Relaxed structures from a DFT study of HMe-amd adsorbed on Rh(111)

They can include metastable forms and reference structures, such as a clean host or a free molecule. Learned potentials proposed many of the starting structures, and made any amorphous part.

A slab (C4H10N2Rh64), relaxed in rev-vdW-DF2 with the first 32 atoms held:
80
Lattice="10.7803 0 0 -5.3901 9.336 0 0 0 25" pbc="T T F"
Rh 0 1.556 6
Rh 2.695 1.556 6
Rh 5.39 1.556 6
Rh 8.085 1.556 6
Rh -1.347 3.89 6
Rh 1.347 3.89 6
Rh 4.043 3.89 6
Rh 6.738 3.89 6
Rh -2.695 6.224 6
Rh 0 6.224 6
Rh 2.695 6.224 6
Rh 5.39 6.224 6
Rh -4.043 8.558 6
Rh -1.348 8.558 6
Rh 1.348 8.558 6
Rh 4.043 8.558 6
Rh 1.347 0.778 8.2
Rh 4.043 0.778 8.2
Rh 6.738 0.778 8.2
Rh 9.433 0.778 8.2
Rh 0 3.112 8.2
Rh 2.695 3.112 8.2
Rh 5.39 3.112 8.2
Rh 8.085 3.112 8.2
Rh -1.347 5.446 8.2
Rh 1.347 5.446 8.2
Rh 4.043 5.446 8.2
Rh 6.738 5.446 8.2
Rh -2.695 7.78 8.2
Rh 0 7.78 8.2
Rh 2.695 7.78 8.2
Rh 5.39 7.78 8.2
Rh 2.686 0.036 10.414
Rh 10.774 0.001 10.37
Rh 1.343 2.341 10.369
Rh 4.034 2.334 10.356
Rh 6.734 2.336 10.361
Rh 9.43 2.337 10.364
Rh -0.006 4.676 10.351
Rh 2.687 4.66 10.355
Rh 5.373 4.668 10.386
Rh 8.078 4.679 10.361
Rh -1.354 7.011 10.361
Rh 1.356 6.989 10.387
Rh 4.015 6.987 10.405
Rh 6.724 7.013 10.368
Rh -0.004 9.332 10.364
Rh 2.691 9.33 10.365
Rh -0.03 1.545 12.532
Rh 5.435 1.519 12.516
Rh 8.087 1.552 12.529
Rh -1.367 3.897 12.524
Rh 6.757 3.893 12.529
Rh -2.706 6.238 12.531
Rh -0.044 6.24 12.517
Rh 5.399 6.224 12.535
Rh 4.037 8.549 12.539
Rh -4.047 8.582 12.543
Rh -1.354 8.565 12.54
Rh 1.345 8.552 12.533
Rh 4.107 3.848 12.551
Rh 1.28 3.903 12.56
Rh 2.681 6.174 12.647
Rh 2.702 1.617 12.674
N 3.168 3.051 14.207
C 2.044 3.935 14.469
N 2.536 5.348 14.657
H 3.531 5.328 14.923
H 4.807 2.018 15.039
H 0.742 6.311 15.223
H 0.824 2.405 15.329
C 3.918 2.567 15.38
C 1.086 3.452 15.543
H 0.154 4.033 15.54
C 1.779 6.22 15.579
H 2.236 7.217 15.555
H 3.296 1.893 15.99
H 4.252 3.416 16.006
H 1.533 3.505 16.553
H 1.788 5.824 16.607

A slab (C4H10N2Rh64), relaxed in rev-vdW-DF2 with the first 32 atoms held:
80
Lattice="10.7803 0 0 -5.3901 9.336 0 0 0 25" pbc="T T F"
Rh 0 1.556 6
Rh 2.695 1.556 6
Rh 5.39 1.556 6
Rh 8.085 1.556 6
Rh -1.347 3.89 6
Rh 1.347 3.89 6
Rh 4.043 3.89 6
Rh 6.738 3.89 6
Rh -2.695 6.224 6
Rh 0 6.224 6
Rh 2.695 6.224 6
Rh 5.39 6.224 6
Rh -4.043 8.558 6
Rh -1.348 8.558 6
Rh 1.348 8.558 6
Rh 4.043 8.558 6
Rh 1.347 0.778 8.2
Rh 4.043 0.778 8.2
Rh 6.738 0.778 8.2
Rh 9.433 0.778 8.2
Rh 0 3.112 8.2
Rh 2.695 3.112 8.2
Rh 5.39 3.112 8.2
Rh 8.085 3.112 8.2
Rh -1.347 5.446 8.2
Rh 1.347 5.446 8.2
Rh 4.043 5.446 8.2
Rh 6.738 5.446 8.2
Rh -2.695 7.78 8.2
Rh 0 7.78 8.2
Rh 2.695 7.78 8.2
Rh 5.39 7.78 8.2
Rh 2.687 0.004 10.363
Rh 5.382 0.008 10.358
Rh 8.077 0.002 10.361
Rh 10.774 0 10.363
Rh 1.345 2.339 10.366
Rh 4.04 2.344 10.367
Rh 9.425 2.338 10.362
Rh 6.731 2.359 10.381
Rh -0.01 4.669 10.369
Rh 2.706 4.664 10.38
Rh 5.38 4.669 10.379
Rh 8.058 4.661 10.389
Rh -1.366 6.997 10.361
Rh 1.341 6.998 10.352
Rh 4.039 6.998 10.369
Rh 6.714 6.992 10.392
Rh 5.373 1.521 12.502
Rh 8.094 1.534 12.523
Rh -0.003 1.559 12.533
Rh 2.683 1.569 12.531
Rh -1.343 3.886 12.532
Rh 1.334 3.893 12.535
Rh -2.689 6.232 12.524
Rh -0.014 6.23 12.53
Rh 2.64 6.245 12.512
Rh -4.042 8.581 12.529
Rh -1.361 8.556 12.53
Rh 1.329 8.557 12.525
Rh 4.025 8.58 12.526
Rh 5.373 6.26 12.581
Rh 4.03 3.914 12.666
Rh 6.754 3.86 12.668
N 6.019 3.722 14.532
C 4.797 4.375 14.639
N 5.012 5.849 14.615
H 4.102 6.303 14.774
H 5.58 1.725 15.198
H 7.298 2.216 15.21
C 6.275 2.571 15.389
H 6.989 5.959 15.351
H 6.028 7.458 15.509
H 3.561 2.884 15.615
H 2.863 4.512 15.578
C 6.001 6.365 15.594
C 3.801 3.952 15.701
H 6.177 2.863 16.45
H 5.716 6.072 16.619
H 4.196 4.144 16.718

A slab (C4H10N2Rh64), relaxed in rev-vdW-DF2 with the first 32 atoms held:
80
Lattice="10.7803 0 0 -5.3901 9.336 0 0 0 25" pbc="T T F"
Rh 0 1.556 6
Rh 2.695 1.556 6
Rh 5.39 1.556 6
Rh 8.085 1.556 6
Rh -1.347 3.89 6
Rh 1.347 3.89 6
Rh 4.043 3.89 6
Rh 6.738 3.89 6
Rh -2.695 6.224 6
Rh 0 6.224 6
Rh 2.695 6.224 6
Rh 5.39 6.224 6
Rh -4.043 8.558 6
Rh -1.348 8.558 6
Rh 1.348 8.558 6
Rh 4.043 8.558 6
Rh 1.347 0.778 8.2
Rh 4.043 0.778 8.2
Rh 6.738 0.778 8.2
Rh 9.433 0.778 8.2
Rh 0 3.112 8.2
Rh 2.695 3.112 8.2
Rh 5.39 3.112 8.2
Rh 8.085 3.112 8.2
Rh -1.347 5.446 8.2
Rh 1.347 5.446 8.2
Rh 4.043 5.446 8.2
Rh 6.738 5.446 8.2
Rh -2.695 7.78 8.2
Rh 0 7.78 8.2
Rh 2.695 7.78 8.2
Rh 5.39 7.78 8.2
Rh 4.043 2.329 10.35
Rh 2.691 0.002 10.361
Rh 5.393 0 10.367
Rh 8.08 0.002 10.373
Rh 1.329 2.334 10.357
Rh 6.74 2.33 10.366
Rh 9.401 2.32 10.409
Rh -0.012 4.674 10.368
Rh 2.681 4.678 10.354
Rh 5.383 4.669 10.358
Rh 8.079 4.667 10.364
Rh -1.348 7.005 10.368
Rh 1.343 7.044 10.421
Rh 4.034 7.007 10.367
Rh 6.731 7.004 10.361
Rh 5.374 9.331 10.378
Rh 0.013 1.568 12.523
Rh 2.677 1.56 12.525
Rh 5.321 1.59 12.487
Rh -1.359 3.89 12.541
Rh 1.339 3.889 12.529
Rh 4.028 3.89 12.521
Rh 6.725 3.912 12.526
Rh -2.698 6.223 12.532
Rh -0.019 6.218 12.541
Rh 2.693 6.176 12.516
Rh 5.4 6.203 12.525
Rh -1.363 8.55 12.534
Rh -4.021 8.556 12.525
Rh 8.086 1.564 12.634
Rh 4.096 8.539 12.561
Rh 1.368 8.541 12.749
N 7.222 0.58 14.329
N 3.695 8.449 14.627
C 2.239 8.625 14.66
H 5.93 2.184 14.784
H 3.907 7.464 14.838
C 6.285 1.247 15.246
H 9.678 1.042 15.253
H 5.52 9.101 15.444
H 5.414 0.621 15.492
C 4.452 9.333 15.547
H 0.47 7.846 15.642
H 1.882 6.782 15.684
C 1.561 7.832 15.753
H 6.825 1.506 16.176
H 4.129 9.174 16.59
H 1.825 8.219 16.756

A slab (C4H10N2Rh64), relaxed in rev-vdW-DF2 with the first 32 atoms held:
80
Lattice="10.7803 0 0 -5.3901 9.336 0 0 0 25" pbc="T T F"
Rh 0 1.556 6
Rh 2.695 1.556 6
Rh 5.39 1.556 6
Rh 8.085 1.556 6
Rh -1.347 3.89 6
Rh 1.347 3.89 6
Rh 4.043 3.89 6
Rh 6.738 3.89 6
Rh -2.695 6.224 6
Rh 0 6.224 6
Rh 2.695 6.224 6
Rh 5.39 6.224 6
Rh -4.043 8.558 6
Rh -1.348 8.558 6
Rh 1.348 8.558 6
Rh 4.043 8.558 6
Rh 1.347 0.778 8.2
Rh 4.043 0.778 8.2
Rh 6.738 0.778 8.2
Rh 9.433 0.778 8.2
Rh 0 3.112 8.2
Rh 2.695 3.112 8.2
Rh 5.39 3.112 8.2
Rh 8.085 3.112 8.2
Rh -1.347 5.446 8.2
Rh 1.347 5.446 8.2
Rh 4.043 5.446 8.2
Rh 6.738 5.446 8.2
Rh -2.695 7.78 8.2
Rh 0 7.78 8.2
Rh 2.695 7.78 8.2
Rh 5.39 7.78 8.2
Rh -0.003 0.004 10.36
Rh 2.689 0.009 10.368
Rh 5.385 0.014 10.386
Rh 8.081 0.005 10.364
Rh -1.347 2.345 10.364
Rh 1.347 2.341 10.357
Rh 4.035 2.334 10.352
Rh 6.734 2.339 10.361
Rh -2.697 4.681 10.358
Rh 0.006 4.68 10.365
Rh 2.709 4.657 10.392
Rh 5.372 4.66 10.386
Rh -1.348 7.043 10.411
Rh 1.346 7.006 10.375
Rh 4.039 6.998 10.368
Rh 6.734 7.003 10.366
Rh -0.021 1.558 12.525
Rh 8.106 1.562 12.532
Rh -1.346 3.908 12.53
Rh 1.32 3.903 12.527
Rh 6.781 3.913 12.51
Rh -2.698 6.234 12.535
Rh 0.002 6.231 12.541
Rh 2.707 6.204 12.543
Rh 5.379 6.218 12.539
Rh -4.089 8.536 12.523
Rh 1.364 8.557 12.529
Rh 4.032 8.554 12.531
Rh 2.627 1.539 12.565
Rh 5.444 1.578 12.558
Rh -1.36 8.595 12.637
Rh 4.028 3.812 12.678
N 4.547 2.393 14.218
C 3.414 1.526 14.475
N 3.8 0.076 14.633
H -2.454 8.928 14.915
H 6.093 3.601 14.98
H 5.829 0.138 15.228
H 2.177 3.024 15.414
C 5.247 3.009 15.362
H 1.55 1.371 15.558
C 2.468 1.976 15.575
H -0.43 7.977 15.638
C -0.514 9.071 15.595
H 4.571 3.683 15.912
H 5.637 2.244 16.052
H 4.65 0.132 16.599
H 2.931 1.886 16.576

A slab (C4H10N2Rh64), relaxed in rev-vdW-DF2 with the first 32 atoms held:
80
Lattice="10.7803 0 0 -5.3901 9.336 0 0 0 25" pbc="T T F"
Rh 0 1.556 6
Rh 2.695 1.556 6
Rh 5.39 1.556 6
Rh 8.085 1.556 6
Rh -1.347 3.89 6
Rh 1.347 3.89 6
Rh 4.043 3.89 6
Rh 6.738 3.89 6
Rh -2.695 6.224 6
Rh 0 6.224 6
Rh 2.695 6.224 6
Rh 5.39 6.224 6
Rh -4.043 8.558 6
Rh -1.348 8.558 6
Rh 1.348 8.558 6
Rh 4.043 8.558 6
Rh 1.347 0.778 8.2
Rh 4.043 0.778 8.2
Rh 6.738 0.778 8.2
Rh 9.433 0.778 8.2
Rh 0 3.112 8.2
Rh 2.695 3.112 8.2
Rh 5.39 3.112 8.2
Rh 8.085 3.112 8.2
Rh -1.347 5.446 8.2
Rh 1.347 5.446 8.2
Rh 4.043 5.446 8.2
Rh 6.738 5.446 8.2
Rh -2.695 7.78 8.2
Rh 0 7.78 8.2
Rh 2.695 7.78 8.2
Rh 5.39 7.78 8.2
Rh 2.692 0.005 10.361
Rh 5.383 0.004 10.36
Rh 8.08 0 10.362
Rh 10.774 0.002 10.359
Rh 1.345 2.339 10.357
Rh 6.729 2.34 10.364
Rh 9.425 2.338 10.365
Rh 4.037 2.356 10.387
Rh -0.002 4.671 10.361
Rh 2.693 4.67 10.386
Rh 5.366 4.662 10.391
Rh 8.072 4.671 10.367
Rh -1.351 7.003 10.361
Rh 1.355 6.993 10.388
Rh 4.035 6.997 10.377
Rh 6.729 7.002 10.357
Rh 2.672 1.545 12.511
Rh -0.013 1.559 12.532
Rh 5.394 1.551 12.522
Rh 8.079 1.559 12.534
Rh -1.363 3.892 12.532
Rh 1.305 3.884 12.514
Rh 6.743 3.891 12.537
Rh -2.702 6.233 12.531
Rh -0.033 6.229 12.534
Rh 5.416 6.239 12.52
Rh -4.05 8.563 12.533
Rh -1.358 8.562 12.53
Rh 1.327 8.576 12.522
Rh 4.043 8.58 12.52
Rh 2.662 6.238 12.592
Rh 4.043 3.895 12.692
H 4.041 6.292 14.524
N 3.622 3.869 14.732
N 3.05 6.117 14.808
H 2.896 1.903 15.107
H 4.664 2.096 15.082
H 2.888 8.165 15.139
C 2.928 4.81 15.31
C 3.728 2.572 15.404
H 1.413 7.259 15.525
C 2.508 7.24 15.595
H 1.065 5.175 16.275
C 1.975 4.582 16.443
H 3.742 2.682 16.5
H 1.683 3.529 16.502
H 2.827 7.189 16.648
H 2.399 4.89 17.413
